Relaxed structures from a DFT study of these cases:
- GeH4 adsorbed on amorphous SiO2 with 4.1 OH per nm²
- the reaction O-H* + GeH4 → O-GeH3* + H2 on amorphous SiO2 with 4.1 OH per nm²
- the reaction GeH4 → GeH3* + H* (with the H going to the surface's O, opening one of the surface's Si-O bonds) on amorphous SiO2 with 4.1 OH per nm²

They can include metastable forms and reference structures, such as a clean host or a free molecule. Learned potentials proposed many of the starting structures, and made any amorphous part.

A slab (GeH16O60Si29), relaxed in r2SCAN+rVV10 with the first 34 atoms held:
106
Lattice="12.0481 0 0 -0.1842 12.0409 0 0 0 27.5" pbc="T T F"
H 6.495 8.504 6
H 1.397 2.37 6.221
H 5.891 4.253 6.189
H 11.44 11.547 6.236
O 0.269 11.59 6.618
O 0.771 2.226 6.933
O 8.161 3.645 7.092
H 10.634 4.226 7.212
Si 6.606 3.958 7.436
Si 6.571 8.685 7.449
Si 0.771 0.764 7.654
O 7.192 10.182 7.744
H 2.94 4.14 7.884
Si 9.444 3.98 8.027
O 5.941 2.668 8.148
O 7.549 7.546 8.092
O 5.076 8.57 8.086
O 2.237 0.405 8.21
O 6.488 5.182 8.481
O 9.145 0.083 8.704
O 11.695 0.874 8.784
O 9.067 5.368 8.81
O 3.884 10.753 8.875
O 9.703 2.679 8.951
Si 7.654 6.183 8.968
Si 7.948 10.878 9
Si 3.326 0.06 9.346
Si 10.2 1.178 9.301
Si 4.285 9.267 9.312
O 8.806 9.659 9.647
O 2.968 8.441 9.835
O 6.863 11.426 10.101
O 5.329 9.28 10.562
O 2.308 11.819 10.685
Si 3.017 4.296 9.329
O 3.015 5.892 9.452
O 4.472 1.164 9.66
Si 5.363 2.516 9.668
O 4.389 3.751 9.988
O 1.814 3.584 10.15
O 7.315 6.422 10.532
Si 2.848 7.017 10.568
O 6.526 2.617 10.814
O 10.34 1.093 10.903
Si 9.198 9.468 11.215
O 1.405 6.777 11.267
O 11.735 3.273 11.534
O 10.68 9.996 11.505
O 4.136 7.025 11.569
Si 1.304 3.31 11.667
O 8.997 7.957 11.712
Si 7.106 11.485 11.703
O 9.042 3.182 11.759
Si 10.456 2.37 11.905
Si 4.961 8.395 11.91
Si 7.615 2.438 12.002
Si 7.654 7.076 11.965
Si 2.007 0.277 12.143
O 7.949 0.86 12.069
O 8.18 10.361 12.103
O 1.949 1.911 12.219
O 0.328 11.785 12.375
O 6.407 7.994 12.494
O 1.699 4.571 12.635
Si 1.172 6.118 12.741
O 5.858 11.305 12.718
Si 11.422 10.574 12.819
O 3.972 9.25 12.854
O 7.936 6.026 13.149
O 11.715 6.143 13.34
O 2.762 11.613 13.267
O 10.714 1.843 13.399
O 0.22 9.321 13.379
O 7.154 2.776 13.527
O 1.966 7.184 13.693
O 10.349 11.234 13.873
Si 3.359 10.264 13.958
H 4.823 5.614 14.082
Si 1.16 8.442 14.374
H 8.007 10.344 14.45
Si 5.951 11.242 14.363
Si 10.338 0.704 14.476
Si 8.268 6.395 14.715
O 9.71 7.151 14.731
Si 7.395 1.831 14.837
O 6.252 0.704 14.932
O 8.798 1.019 14.881
Si 11.206 6.557 14.858
O 2.277 9.488 14.885
O 7.136 10.242 14.852
O 4.567 10.674 14.938
H 7.033 8.248 15.161
O 7.128 7.312 15.387
O 0.154 7.731 15.424
Ge 4.297 5.721 15.504
H 2.973 4.973 15.609
O 8.504 5.05 15.575
O 11.32 0.776 15.754
H 7.819 4.409 15.827
O 11.257 5.278 15.842
H 4.099 7.175 15.894
H 10.371 4.921 16.013
O 7.242 2.809 16.13
H 11.465 1.624 16.178
H 5.293 5.072 16.46
H 6.661 2.526 16.838

A slab (GeH16O60Si29), relaxed in r2SCAN+rVV10 with the first 34 atoms held:
106
Lattice="12.0481 0 0 -0.1842 12.0409 0 0 0 27.5" pbc="T T F"
H 6.495 8.504 6
H 1.397 2.37 6.221
H 5.891 4.253 6.189
H 11.44 11.547 6.236
O 0.269 11.59 6.618
O 0.771 2.226 6.933
O 8.161 3.645 7.092
H 10.634 4.226 7.212
Si 6.606 3.958 7.436
Si 6.571 8.685 7.449
Si 0.771 0.764 7.654
O 7.192 10.182 7.744
H 2.94 4.14 7.884
Si 9.444 3.98 8.027
O 5.941 2.668 8.148
O 7.549 7.546 8.092
O 5.076 8.57 8.086
O 2.237 0.405 8.21
O 6.488 5.182 8.481
O 9.145 0.083 8.704
O 11.695 0.874 8.784
O 9.067 5.368 8.81
O 3.884 10.753 8.875
O 9.703 2.679 8.951
Si 7.654 6.183 8.968
Si 7.948 10.878 9
Si 3.326 0.06 9.346
Si 10.2 1.178 9.301
Si 4.285 9.267 9.312
O 8.806 9.659 9.647
O 2.968 8.441 9.835
O 6.863 11.426 10.101
O 5.329 9.28 10.562
O 2.308 11.819 10.685
Si 3.014 4.294 9.329
O 3.015 5.89 9.456
O 4.472 1.163 9.66
Si 5.366 2.514 9.669
O 4.383 3.745 9.988
O 1.803 3.594 10.153
O 7.322 6.42 10.536
Si 2.854 7.019 10.569
O 6.531 2.622 10.806
O 10.347 1.091 10.903
Si 9.199 9.473 11.215
O 1.41 6.783 11.274
O 10.685 9.995 11.499
O 11.729 3.266 11.557
O 4.137 7.026 11.574
Si 1.297 3.307 11.666
O 9.002 7.96 11.715
Si 7.106 11.49 11.705
O 9.043 3.176 11.781
Si 10.45 2.354 11.922
Si 4.962 8.4 11.91
O 7.957 0.862 12.047
Si 7.606 2.437 12.01
Si 7.657 7.083 11.965
Si 2.013 0.28 12.142
O 8.181 10.363 12.103
O 1.955 1.915 12.217
O 0.337 11.784 12.375
O 6.409 7.997 12.49
O 1.691 4.57 12.642
Si 1.18 6.121 12.74
O 5.862 11.316 12.724
O 3.967 9.252 12.848
Si 11.427 10.574 12.812
O 7.941 6.048 13.167
O 11.714 6.143 13.34
O 2.77 11.618 13.265
O 10.717 1.817 13.413
O 0.228 9.314 13.366
O 7.117 2.772 13.516
O 1.966 7.171 13.713
O 10.363 11.226 13.872
Si 3.371 10.272 13.957
Si 1.173 8.452 14.368
Si 5.95 11.279 14.376
Si 10.287 0.685 14.485
H 8.018 10.416 14.501
Si 8.24 6.452 14.727
O 8.738 0.974 14.83
H 3.882 3.61 14.754
Si 11.201 6.599 14.834
O 9.707 7.172 14.758
O 6.212 0.737 14.936
Si 7.362 1.868 14.87
O 2.284 9.495 14.883
O 7.135 10.273 14.863
O 4.573 10.674 14.938
H 7.028 8.327 15.142
H 2.381 1.675 15.276
O 7.112 7.389 15.369
O 0.154 7.749 15.422
O 8.352 5.097 15.623
Ge 2.85 3.05 15.715
H 1.634 3.988 15.704
O 11.212 0.78 15.808
O 11.133 5.302 15.825
H 11.925 4.766 15.941
H 9.258 4.92 15.925
H 7.51 3.713 16.068
O 7.265 2.773 16.18
H 10.888 1.281 16.557
H 3.392 3.01 17.131

A slab (GeH16O60Si29), relaxed in r2SCAN+rVV10 with the first 34 atoms held:
106
Lattice="12.0481 0 0 -0.1842 12.0409 0 0 0 27.5" pbc="T T F"
H 6.495 8.504 6
H 1.397 2.37 6.221
H 5.891 4.253 6.189
H 11.44 11.547 6.236
O 0.269 11.59 6.618
O 0.771 2.226 6.933
O 8.161 3.645 7.092
H 10.634 4.226 7.212
Si 6.606 3.958 7.436
Si 6.571 8.685 7.449
Si 0.771 0.764 7.654
O 7.192 10.182 7.744
H 2.94 4.14 7.884
Si 9.444 3.98 8.027
O 5.941 2.668 8.148
O 7.549 7.546 8.092
O 5.076 8.57 8.086
O 2.237 0.405 8.21
O 6.488 5.182 8.481
O 9.145 0.083 8.704
O 11.695 0.874 8.784
O 9.067 5.368 8.81
O 3.884 10.753 8.875
O 9.703 2.679 8.951
Si 7.654 6.183 8.968
Si 7.948 10.878 9
Si 3.326 0.06 9.346
Si 10.2 1.178 9.301
Si 4.285 9.267 9.312
O 8.806 9.659 9.647
O 2.968 8.441 9.835
O 6.863 11.426 10.101
O 5.329 9.28 10.562
O 2.308 11.819 10.685
Si 3.017 4.295 9.328
O 3.018 5.892 9.45
O 4.471 1.164 9.66
Si 5.367 2.515 9.67
O 4.385 3.747 9.988
O 1.808 3.596 10.155
O 7.323 6.419 10.536
Si 2.853 7.017 10.564
O 6.529 2.623 10.811
O 10.352 1.097 10.902
Si 9.196 9.474 11.215
O 1.407 6.776 11.265
O 11.731 3.279 11.549
O 10.681 10 11.501
O 4.135 7.026 11.571
Si 1.299 3.31 11.668
O 9.002 7.961 11.716
Si 7.106 11.491 11.705
O 9.042 3.182 11.775
Si 10.452 2.366 11.913
Si 4.96 8.398 11.909
O 7.963 0.862 12.037
Si 7.609 2.436 12.012
Si 7.657 7.082 11.966
Si 2.013 0.281 12.143
O 8.179 10.362 12.103
O 1.949 1.914 12.216
O 0.337 11.781 12.378
O 6.406 7.994 12.492
O 1.695 4.571 12.645
Si 1.182 6.12 12.735
O 5.864 11.318 12.725
O 3.965 9.251 12.847
Si 11.424 10.576 12.814
O 7.946 6.049 13.169
O 11.721 6.138 13.347
O 2.772 11.623 13.265
O 10.724 1.833 13.404
O 0.217 9.312 13.368
O 7.133 2.76 13.525
O 1.967 7.185 13.693
O 10.365 11.224 13.884
Si 3.374 10.275 13.954
H 4.741 5.639 14.147
Si 1.175 8.456 14.362
Si 5.955 11.272 14.377
Si 10.306 0.704 14.472
H 8.019 10.414 14.494
Si 8.251 6.449 14.727
O 8.749 0.937 14.815
Si 11.211 6.597 14.84
O 9.716 7.172 14.76
O 6.229 0.724 14.946
Si 7.384 1.85 14.876
O 2.279 9.504 14.878
O 7.138 10.257 14.855
O 4.578 10.667 14.937
H 7.036 8.326 15.131
O 7.126 7.391 15.373
O 0.167 7.748 15.424
O 8.357 5.095 15.622
Ge 4.249 5.776 15.58
H 2.899 5.065 15.698
O 11.265 0.955 15.751
O 11.13 5.312 15.841
H 9.258 4.91 15.932
H 4.061 7.242 15.934
H 11.901 4.764 16.002
H 7.527 3.694 16.074
O 7.301 2.751 16.188
H 11.186 0.386 16.518
H 5.228 5.121 16.539

A slab (GeH16O60Si29), relaxed in r2SCAN+rVV10 with the first 34 atoms held:
106
Lattice="12.0481 0 0 -0.1842 12.0409 0 0 0 27.5" pbc="T T F"
H 6.495 8.504 6
H 1.397 2.37 6.221
H 5.891 4.253 6.189
H 11.44 11.547 6.236
O 0.269 11.59 6.618
O 0.771 2.226 6.933
O 8.161 3.645 7.092
H 10.634 4.226 7.212
Si 6.606 3.958 7.436
Si 6.571 8.685 7.449
Si 0.771 0.764 7.654
O 7.192 10.182 7.744
H 2.94 4.14 7.884
Si 9.444 3.98 8.027
O 5.941 2.668 8.148
O 7.549 7.546 8.092
O 5.076 8.57 8.086
O 2.237 0.405 8.21
O 6.488 5.182 8.481
O 9.145 0.083 8.704
O 11.695 0.874 8.784
O 9.067 5.368 8.81
O 3.884 10.753 8.875
O 9.703 2.679 8.951
Si 7.654 6.183 8.968
Si 7.948 10.878 9
Si 3.326 0.06 9.346
Si 10.2 1.178 9.301
Si 4.285 9.267 9.312
O 8.806 9.659 9.647
O 2.968 8.441 9.835
O 6.863 11.426 10.101
O 5.329 9.28 10.562
O 2.308 11.819 10.685
Si 3.015 4.295 9.329
O 3.017 5.891 9.458
O 4.472 1.163 9.66
Si 5.366 2.514 9.669
O 4.382 3.744 9.99
O 1.802 3.595 10.15
O 7.322 6.42 10.536
Si 2.854 7.019 10.57
O 6.531 2.621 10.806
O 10.349 1.094 10.903
Si 9.198 9.472 11.214
O 1.409 6.783 11.274
O 10.685 9.994 11.497
O 11.727 3.274 11.555
O 4.136 7.028 11.577
Si 1.295 3.309 11.664
O 9.001 7.96 11.715
Si 7.107 11.489 11.705
O 9.042 3.177 11.781
Si 10.451 2.358 11.92
Si 4.961 8.402 11.911
O 7.959 0.861 12.047
Si 7.606 2.435 12.01
Si 7.655 7.083 11.965
Si 2.011 0.28 12.141
O 8.182 10.362 12.102
O 1.948 1.915 12.211
O 0.337 11.781 12.374
O 6.407 7.997 12.491
O 1.696 4.57 12.64
Si 1.182 6.121 12.742
O 5.863 11.313 12.724
O 3.965 9.257 12.847
Si 11.426 10.573 12.81
O 7.941 6.048 13.167
O 11.719 6.137 13.346
O 2.77 11.627 13.267
O 10.724 1.82 13.41
O 0.224 9.311 13.364
O 7.117 2.77 13.516
O 1.967 7.174 13.712
O 10.361 11.226 13.869
Si 3.371 10.277 13.956
Si 1.173 8.454 14.367
Si 5.954 11.275 14.376
Si 10.297 0.687 14.482
H 8.021 10.41 14.507
Si 8.243 6.451 14.727
O 8.753 0.988 14.837
H 3.222 2.294 14.809
Si 11.203 6.6 14.837
O 9.708 7.174 14.758
O 6.228 0.73 14.939
Si 7.368 1.868 14.872
O 2.283 9.5 14.88
O 7.136 10.265 14.861
O 4.575 10.674 14.937
H 7.028 8.322 15.145
H 3.472 4.734 15.315
O 7.114 7.384 15.372
O 0.156 7.751 15.423
H 1.293 3.603 15.602
O 8.36 5.093 15.619
Ge 2.814 3.43 15.727
O 11.235 0.762 15.797
O 11.133 5.308 15.834
H 11.911 4.744 15.909
H 9.266 4.923 15.924
H 7.512 3.713 16.067
O 7.255 2.776 16.179
H 10.982 1.346 16.513
H 3.128 3.099 17.175

A slab (GeH16O60Si29), relaxed in r2SCAN+rVV10 with the first 34 atoms held:
106
Lattice="12.0481 0 0 -0.1842 12.0409 0 0 0 27.5" pbc="T T F"
H 6.495 8.504 6
H 1.397 2.37 6.221
H 5.891 4.253 6.189
H 11.44 11.547 6.236
O 0.269 11.59 6.618
O 0.771 2.226 6.933
O 8.161 3.645 7.092
H 10.634 4.226 7.212
Si 6.606 3.958 7.436
Si 6.571 8.685 7.449
Si 0.771 0.764 7.654
O 7.192 10.182 7.744
H 2.94 4.14 7.884
Si 9.444 3.98 8.027
O 5.941 2.668 8.148
O 7.549 7.546 8.092
O 5.076 8.57 8.086
O 2.237 0.405 8.21
O 6.488 5.182 8.481
O 9.145 0.083 8.704
O 11.695 0.874 8.784
O 9.067 5.368 8.81
O 3.884 10.753 8.875
O 9.703 2.679 8.951
Si 7.654 6.183 8.968
Si 7.948 10.878 9
Si 3.326 0.06 9.346
Si 10.2 1.178 9.301
Si 4.285 9.267 9.312
O 8.806 9.659 9.647
O 2.968 8.441 9.835
O 6.863 11.426 10.101
O 5.329 9.28 10.562
O 2.308 11.819 10.685
Si 3.016 4.296 9.328
O 3.017 5.892 9.455
O 4.471 1.164 9.66
Si 5.366 2.515 9.67
O 4.382 3.746 9.989
O 1.803 3.597 10.148
O 7.322 6.42 10.536
Si 2.855 7.019 10.569
O 6.528 2.624 10.809
O 10.35 1.096 10.903
Si 9.196 9.474 11.216
O 1.411 6.781 11.273
O 11.727 3.278 11.546
O 10.681 9.999 11.504
O 4.136 7.027 11.575
Si 1.295 3.31 11.661
O 9.001 7.961 11.716
Si 7.106 11.492 11.704
O 9.04 3.182 11.774
Si 10.45 2.365 11.913
Si 4.962 8.4 11.91
O 7.962 0.863 12.037
Si 7.607 2.437 12.01
Si 7.657 7.082 11.967
Si 2.01 0.281 12.141
O 8.179 10.363 12.104
O 1.948 1.915 12.207
O 0.334 11.784 12.377
O 6.407 7.996 12.492
O 1.693 4.568 12.64
Si 1.183 6.119 12.741
O 5.862 11.321 12.724
O 3.965 9.256 12.847
Si 11.425 10.575 12.816
O 7.944 6.047 13.168
O 11.72 6.14 13.345
O 2.767 11.625 13.267
O 10.723 1.834 13.405
O 0.225 9.313 13.367
O 7.129 2.763 13.521
O 1.97 7.174 13.708
O 10.364 11.224 13.886
Si 3.37 10.276 13.954
Si 1.175 8.451 14.365
Si 5.951 11.278 14.376
Si 10.301 0.705 14.473
H 8.013 10.413 14.489
H 3.981 3.677 14.583
Si 8.248 6.443 14.729
O 8.743 0.943 14.813
Si 11.208 6.595 14.84
O 9.713 7.168 14.76
O 6.219 0.732 14.943
Si 7.377 1.855 14.874
O 2.282 9.499 14.881
O 7.134 10.266 14.858
O 4.573 10.675 14.937
H 7.028 8.312 15.137
H 2.153 2.083 15.188
O 7.121 7.378 15.376
O 0.16 7.751 15.423
Ge 2.932 3.314 15.617
O 8.365 5.085 15.618
H 1.945 4.484 15.734
O 11.256 0.955 15.756
O 11.137 5.305 15.835
H 9.27 4.904 15.921
H 11.917 4.756 15.962
H 7.534 3.695 16.075
O 7.284 2.756 16.184
H 11.189 0.371 16.512
H 3.565 3.094 16.979

A slab (GeH16O60Si29), relaxed in r2SCAN+rVV10 with the first 34 atoms held:
106
Lattice="12.0481 0 0 -0.1842 12.0409 0 0 0 27.5" pbc="T T F"
H 6.495 8.504 6
H 1.397 2.37 6.221
H 5.891 4.253 6.189
H 11.44 11.547 6.236
O 0.269 11.59 6.618
O 0.771 2.226 6.933
O 8.161 3.645 7.092
H 10.634 4.226 7.212
Si 6.606 3.958 7.436
Si 6.571 8.685 7.449
Si 0.771 0.764 7.654
O 7.192 10.182 7.744
H 2.94 4.14 7.884
Si 9.444 3.98 8.027
O 5.941 2.668 8.148
O 7.549 7.546 8.092
O 5.076 8.57 8.086
O 2.237 0.405 8.21
O 6.488 5.182 8.481
O 9.145 0.083 8.704
O 11.695 0.874 8.784
O 9.067 5.368 8.81
O 3.884 10.753 8.875
O 9.703 2.679 8.951
Si 7.654 6.183 8.968
Si 7.948 10.878 9
Si 3.326 0.06 9.346
Si 10.2 1.178 9.301
Si 4.285 9.267 9.312
O 8.806 9.659 9.647
O 2.968 8.441 9.835
O 6.863 11.426 10.101
O 5.329 9.28 10.562
O 2.308 11.819 10.685
Si 3.016 4.294 9.329
O 3.021 5.891 9.454
O 4.472 1.163 9.66
Si 5.366 2.513 9.669
O 4.382 3.743 9.991
O 1.803 3.597 10.152
O 7.322 6.42 10.536
Si 2.856 7.018 10.567
O 6.532 2.621 10.805
O 10.349 1.094 10.903
Si 9.198 9.472 11.214
O 1.409 6.779 11.267
O 10.684 9.995 11.497
O 11.728 3.273 11.557
O 4.136 7.027 11.575
Si 1.296 3.308 11.666
O 9.001 7.96 11.715
Si 7.106 11.489 11.705
O 9.042 3.177 11.781
Si 10.451 2.357 11.921
Si 4.96 8.401 11.911
O 7.959 0.861 12.047
Si 7.606 2.435 12.01
Si 7.655 7.083 11.965
Si 2.011 0.279 12.142
O 8.181 10.362 12.102
O 1.949 1.914 12.213
O 0.336 11.781 12.373
O 6.407 7.997 12.491
O 1.695 4.57 12.643
Si 1.18 6.122 12.735
O 5.861 11.315 12.723
O 3.964 9.256 12.846
Si 11.424 10.574 12.811
O 7.941 6.049 13.168
O 11.715 6.14 13.333
O 2.767 11.624 13.269
O 10.722 1.821 13.413
O 0.221 9.314 13.367
O 7.115 2.77 13.515
O 1.964 7.175 13.705
O 10.358 11.228 13.868
Si 3.369 10.274 13.956
Si 1.17 8.452 14.366
Si 5.952 11.275 14.376
Si 10.29 0.687 14.483
H 8.021 10.416 14.513
Si 8.242 6.452 14.728
O 8.746 0.987 14.835
H 3.287 2.443 14.775
Si 11.201 6.594 14.828
O 9.709 7.173 14.759
O 6.221 0.731 14.938
Si 7.362 1.869 14.871
O 2.282 9.495 14.88
O 7.135 10.267 14.863
O 4.573 10.674 14.937
H 7.03 8.326 15.145
O 7.115 7.388 15.372
O 0.155 7.743 15.419
H 1.112 3.354 15.494
H 3.102 4.822 15.532
O 8.357 5.095 15.621
O 11.224 0.762 15.802
Ge 2.627 3.396 15.751
H 11.881 4.679 15.817
O 11.135 5.291 15.81
H 9.266 4.918 15.913
H 7.508 3.715 16.067
O 7.251 2.778 16.178
H 10.952 1.323 16.529
H 2.866 2.966 17.188

A slab (H12O60Si29), relaxed in r2SCAN+rVV10 with the first 34 atoms held:
101
Lattice="12.0481 0 0 -0.1842 12.0409 0 0 0 27.5" pbc="T T F"
H 6.495 8.504 6
H 1.397 2.37 6.221
H 5.891 4.253 6.189
H 11.44 11.547 6.236
O 0.269 11.59 6.618
O 0.771 2.226 6.933
O 8.161 3.645 7.092
H 10.634 4.226 7.212
Si 6.606 3.958 7.436
Si 6.571 8.685 7.449
Si 0.771 0.764 7.654
O 7.192 10.182 7.744
H 2.94 4.14 7.884
Si 9.444 3.98 8.027
O 5.941 2.668 8.148
O 7.549 7.546 8.092
O 5.076 8.57 8.086
O 2.237 0.405 8.21
O 6.488 5.182 8.481
O 9.145 0.083 8.704
O 11.695 0.874 8.784
O 9.067 5.368 8.81
O 3.884 10.753 8.875
O 9.703 2.679 8.951
Si 7.654 6.183 8.968
Si 7.948 10.878 9
Si 3.326 0.06 9.346
Si 10.2 1.178 9.301
Si 4.285 9.267 9.312
O 8.806 9.659 9.647
O 2.968 8.441 9.835
O 6.863 11.426 10.101
O 5.329 9.28 10.562
O 2.308 11.819 10.685
Si 3.015 4.297 9.33
O 3.013 5.893 9.456
O 4.472 1.164 9.66
Si 5.362 2.516 9.667
O 4.387 3.75 9.988
O 1.812 3.587 10.153
O 7.315 6.422 10.532
Si 2.849 7.019 10.572
O 6.523 2.616 10.815
O 10.337 1.092 10.903
Si 9.199 9.467 11.214
O 1.407 6.781 11.274
O 11.731 3.271 11.536
O 10.682 9.995 11.502
O 4.137 7.026 11.572
Si 1.3 3.312 11.669
O 8.997 7.957 11.712
Si 7.106 11.484 11.702
O 9.039 3.181 11.76
Si 10.452 2.367 11.905
Si 4.961 8.397 11.91
Si 7.612 2.437 12.002
Si 7.653 7.076 11.965
Si 2.006 0.279 12.142
O 7.946 0.858 12.072
O 8.182 10.361 12.104
O 1.948 1.913 12.218
O 0.326 11.79 12.372
O 6.408 7.996 12.493
O 1.69 4.572 12.64
Si 1.17 6.122 12.747
O 5.858 11.299 12.715
Si 11.426 10.573 12.815
O 3.969 9.253 12.85
O 7.934 6.023 13.147
O 11.708 6.156 13.336
O 2.759 11.614 13.267
O 10.706 1.839 13.4
O 0.233 9.324 13.368
O 7.153 2.773 13.529
O 1.965 7.177 13.708
O 10.353 11.228 13.873
Si 3.357 10.264 13.957
Si 1.161 8.443 14.374
H 7.995 10.305 14.413
Si 5.953 11.232 14.36
Si 10.338 0.697 14.477
Si 8.262 6.393 14.715
O 9.698 7.162 14.727
Si 7.396 1.823 14.831
O 7.135 10.227 14.845
O 6.26 0.691 14.931
O 8.798 1.007 14.889
Si 11.196 6.573 14.853
O 2.279 9.488 14.888
O 4.566 10.672 14.937
H 7.007 8.223 15.172
O 7.11 7.287 15.391
O 0.141 7.749 15.42
O 8.522 5.048 15.57
O 11.322 0.777 15.754
H 7.851 4.387 15.81
O 11.254 5.294 15.838
H 10.367 4.932 15.997
H 11.492 1.634 16.149
O 7.222 2.827 16.103
H 7.003 2.448 16.956

A slab (GeH14O60Si29), relaxed in r2SCAN+rVV10 with the first 34 atoms held:
104
Lattice="12.0481 0 0 -0.1842 12.0409 0 0 0 30" pbc="T T F"
H 6.495 8.504 6
H 1.397 2.37 6.221
H 5.891 4.253 6.189
H 11.44 11.547 6.236
O 0.269 11.59 6.618
O 0.771 2.226 6.933
O 8.161 3.645 7.092
H 10.634 4.226 7.212
Si 6.606 3.958 7.436
Si 6.571 8.685 7.449
Si 0.771 0.764 7.654
O 7.192 10.182 7.744
H 2.94 4.14 7.884
Si 9.444 3.98 8.027
O 5.941 2.668 8.148
O 7.549 7.546 8.092
O 5.076 8.57 8.086
O 2.237 0.405 8.21
O 6.488 5.182 8.481
O 9.145 0.083 8.704
O 11.695 0.874 8.784
O 9.067 5.368 8.81
O 3.884 10.753 8.875
O 9.703 2.679 8.951
Si 7.654 6.183 8.968
Si 7.948 10.878 9
Si 3.326 0.06 9.346
Si 10.2 1.178 9.301
Si 4.285 9.267 9.312
O 8.806 9.659 9.647
O 2.968 8.441 9.835
O 6.863 11.426 10.101
O 5.329 9.28 10.562
O 2.308 11.819 10.685
Si 3.011 4.296 9.334
O 2.986 5.89 9.483
O 4.47 1.167 9.662
Si 5.367 2.517 9.672
O 4.386 3.752 9.986
O 1.808 3.581 10.158
O 7.325 6.413 10.539
Si 2.84 7.027 10.591
O 6.531 2.625 10.816
O 10.364 1.092 10.899
Si 9.205 9.468 11.209
O 1.406 6.804 11.323
O 10.701 9.977 11.467
O 11.738 3.279 11.575
O 4.132 7.036 11.585
Si 1.308 3.314 11.678
O 9.005 7.957 11.708
Si 7.12 11.494 11.702
O 9.059 3.18 11.77
Si 10.463 2.356 11.914
Si 4.964 8.405 11.913
O 7.986 0.863 12.022
Si 7.625 2.434 12.006
Si 7.659 7.083 11.966
Si 2.017 0.286 12.141
O 8.195 10.365 12.1
O 1.955 1.917 12.226
O 0.339 11.784 12.367
O 6.414 8.004 12.483
O 1.711 4.575 12.648
O 5.881 11.343 12.731
Si 1.189 6.12 12.79
Si 11.46 10.541 12.773
O 3.982 9.27 12.855
O 7.945 6.067 13.184
O 0.299 9.3 13.297
O 2.776 11.636 13.267
O 10.728 1.788 13.396
O 11.74 6.122 13.43
O 7.178 2.748 13.528
O 1.989 7.165 13.76
O 10.384 11.151 13.854
Si 3.388 10.295 13.958
Si 10.335 0.627 14.441
Si 1.2 8.468 14.368
Si 5.972 11.297 14.383
H 8.025 10.406 14.457
Si 8.252 6.535 14.727
O 9.721 7.25 14.735
O 8.793 0.895 14.818
O 7.153 10.274 14.849
Si 7.448 1.844 14.879
H 0.44 3.408 14.909
Si 11.208 6.647 14.907
O 2.297 9.526 14.887
O 4.589 10.704 14.939
O 6.271 0.741 14.969
H 7.055 8.431 15.115
O 7.126 7.489 15.341
O 0.146 7.85 15.428
O 11.339 0.815 15.71
O 8.349 5.198 15.658
H 10.201 3.097 16.03
H 7.619 3.719 16.035
O 11.175 5.466 15.99
Ge 11.587 3.704 16.089
H 9.196 5.163 16.128
O 7.427 2.77 16.175
H 11.526 0.054 16.262
H 0.214 3.532 17.436

A slab (GeH14O60Si29), relaxed in r2SCAN+rVV10 with the first 34 atoms held:
104
Lattice="12.0481 0 0 -0.1842 12.0409 0 0 0 30" pbc="T T F"
H 6.495 8.504 6
H 1.397 2.37 6.221
H 5.891 4.253 6.189
H 11.44 11.547 6.236
O 0.269 11.59 6.618
O 0.771 2.226 6.933
O 8.161 3.645 7.092
H 10.634 4.226 7.212
Si 6.606 3.958 7.436
Si 6.571 8.685 7.449
Si 0.771 0.764 7.654
O 7.192 10.182 7.744
H 2.94 4.14 7.884
Si 9.444 3.98 8.027
O 5.941 2.668 8.148
O 7.549 7.546 8.092
O 5.076 8.57 8.086
O 2.237 0.405 8.21
O 6.488 5.182 8.481
O 9.145 0.083 8.704
O 11.695 0.874 8.784
O 9.067 5.368 8.81
O 3.884 10.753 8.875
O 9.703 2.679 8.951
Si 7.654 6.183 8.968
Si 7.948 10.878 9
Si 3.326 0.06 9.346
Si 10.2 1.178 9.301
Si 4.285 9.267 9.312
O 8.806 9.659 9.647
O 2.968 8.441 9.835
O 6.863 11.426 10.101
O 5.329 9.28 10.562
O 2.308 11.819 10.685
Si 3.014 4.292 9.33
O 3.011 5.889 9.458
O 4.472 1.164 9.661
Si 5.367 2.515 9.67
O 4.383 3.746 9.989
O 1.806 3.587 10.154
O 7.319 6.419 10.535
Si 2.852 7.019 10.569
O 6.532 2.626 10.808
O 10.354 1.096 10.903
Si 9.195 9.47 11.215
O 1.407 6.79 11.272
O 10.683 9.99 11.495
O 11.732 3.274 11.562
O 4.136 7.026 11.574
Si 1.3 3.309 11.67
O 8.998 7.957 11.714
Si 7.107 11.49 11.704
O 9.046 3.178 11.787
Si 10.455 2.358 11.921
Si 4.961 8.399 11.91
O 7.968 0.861 12.028
Si 7.61 2.434 12.009
Si 7.653 7.079 11.965
Si 2.01 0.279 12.142
O 8.179 10.36 12.105
O 1.95 1.913 12.222
O 0.332 11.782 12.369
O 6.406 7.996 12.492
O 1.698 4.575 12.638
Si 1.177 6.123 12.737
O 5.865 11.326 12.727
O 3.966 9.255 12.846
Si 11.432 10.565 12.805
O 7.936 6.041 13.165
O 11.712 6.148 13.334
O 2.76 11.618 13.27
O 10.729 1.815 13.412
O 0.241 9.309 13.35
O 7.124 2.751 13.519
O 1.967 7.164 13.716
O 10.369 11.206 13.876
Si 3.367 10.271 13.956
Si 1.173 8.446 14.365
H 7.994 10.376 14.445
Si 5.948 11.276 14.38
Si 10.29 0.679 14.466
Si 8.249 6.445 14.722
O 9.705 7.187 14.736
O 8.73 0.912 14.788
Si 11.196 6.594 14.836
Si 7.379 1.842 14.87
O 2.284 9.489 14.883
O 7.129 10.258 14.856
O 4.569 10.672 14.938
O 6.215 0.727 14.958
H 0.672 3.261 15.089
H 7.014 8.3 15.14
O 7.115 7.367 15.378
O 0.146 7.758 15.418
O 8.395 5.089 15.614
O 11.211 0.922 15.778
O 11.164 5.307 15.813
H 9.314 4.937 15.895
H 7.586 3.686 16.061
O 7.334 2.749 16.18
Ge 0.457 4.179 16.276
H 11.007 0.435 16.577
H 1.662 5.063 16.566
H 11.97 3.473 17.504
